Computed properties of Cs2K2BeSb2 (R-3m)

Cs2K2BeSb2 was derived from Cs2K2BeAs2 (R-3m; itself a constructed crystal) by replacing As by Sb.

How was it computed?
We optimised the atoms and lattice with plane-wave r2SCAN in VASP, keeping the symmetry. We then ran the hybrid HSE06 (VASP) on the result.

Computing times, on virtual CPUs of a shared Intel Xeon server
Method | k-points | One run
r2SCAN (VASP) | 5×5×5 | 4.2 min on 1 CPU
HSE06 (VASP) | 3×3×3 | 3 min on 4 CPUs
RS-DDH (VASP) | 3×3×3 | 3.5 min on 4 CPUs
One run is the wall time to compute the 7-atom cell from scratch, at fixed geometry with those k-points, plus any analysis of its bands, orbitals and charges, which differs between methods. One run of RS-DDH (VASP) leaves out the run for its permittivity.

Spin-orbit coupling is left out of the properties listed below, though the crystal holds Sb. For the thermal conductivity, force constants were fitted to randomly displaced supercells, with k-meshes of their own, for the phonons' Boltzmann equation with three-phonon, four-phonon and isotope scattering. The crystal is perfect, ordered and at its 0 K volume, and conduction and scattering by electrons are left out. With r2SCAN or PBEsol, half of about 90 measured crystals came within a fifth and nine in ten within a factor of 2, not counting the softest and most anharmonic, for which no value is given. Heat that tunnels between modes is added, by Wigner's formula. Where no program gave Born charges under r2SCAN, PBEsol's were used, which in eleven tests changed a value by up to 4%. Where vibrations are sensitive to thermal motion, as here, PBEsol has typically come out a sixth too low. A random alloy can conduct several times less than an ordered one, and tens of times less if its masses differ widely. A learned potential lacks long-range dipole forces, and is typically 10 to 25% from DFT.

Where are the atoms?
The crystal is trigonal (R-3m). Its primitive cell in JSON:
{"lattice_angstrom": [[-6.0965, 0.0, 0.0], [3.0483, -5.2797, 0.0], [3.0483, 1.7599, 10.0797]], "species": ["Be", "K", "K", "Sb", "Sb", "Cs", "Cs"], "fractional": [[0.0, 0.0, 0.0], [0.7393, 0.3697, 0.109], [0.2607, 0.6303, 0.891], [0.1504, 0.0752, 0.2256], [0.8496, 0.9248, 0.7744], [0.4126, 0.2063, 0.6189], [0.5874, 0.7937, 0.3811]]}

What is known of its stability?
At 0 K, r2SCAN finds no imaginary vibration at the zone centre, though PBEsol in the program VASP finds almost no stiffness against one strain.

What does the calculation predict?
Property | r2SCAN | HSE06
Band gap (eV) | 1.25 | 1.44
Formation energy (eV/atom) | −0.494 | n/a
Volume per atom (Å³) | 46.35 | n/a
Mean lattice thermal conductivity at 300 K (W/(m K)) | 0.459 | n/a

In r2SCAN the gap is indirect; the valence edge is mainly Sb p. PBEsol in the program VASP disagrees on the formation energy, giving −0.333 eV/atom. OptB88-vdW in the program Quantum ESPRESSO disagrees on the band gap, giving 0.79 eV. OFR2 in the program VASP has no result, as it failed a test of convergence.